Relaxed structures from a DFT study of a free-standing 1.09 nm thick (110) film of Ir (Fm-3m); 8 atomic layers

They can include metastable forms, forms that only their symmetry keeps from distorting, and reference structures, such as a clean host or a free molecule. Many lattices were held, and may come from another functional.

A film (8 Ir atoms), relaxed in PBEsol:
8
Lattice="2.724 0 0 0 3.8524 0 0 0 24.5" pbc="T T F"
Ir 1.362 1.926 7.664
Ir 0 0 8.81
Ir 1.362 1.926 10.253
Ir 0 0 11.598
Ir 1.362 1.926 12.902
Ir 0 0 14.247
Ir 1.362 1.926 15.69
Ir 0 0 16.836

A film (8 Ir atoms), relaxed in r2SCAN:
8
Lattice="2.724 0 0 0 3.8524 0 0 0 24.5" pbc="T T F"
Ir 1.362 1.926 7.625
Ir 0 0 8.791
Ir 1.362 1.926 10.231
Ir 0 0 11.6
Ir 1.362 1.926 12.9
Ir 0 0 14.269
Ir 1.362 1.926 15.709
Ir 0 0 16.875

A film (8 Ir atoms, net moment 1.2 μB), relaxed in r2SCAN:
8
Lattice="2.724 0 0 0 3.8524 0 0 0 24.5" pbc="T T F"
Ir 1.362 1.926 7.626
Ir 0 0 8.784
Ir 1.362 1.926 10.233
Ir 0 0 11.599
Ir 1.362 1.926 12.901
Ir 0 0 14.267
Ir 1.362 1.926 15.716
Ir 0 0 16.874
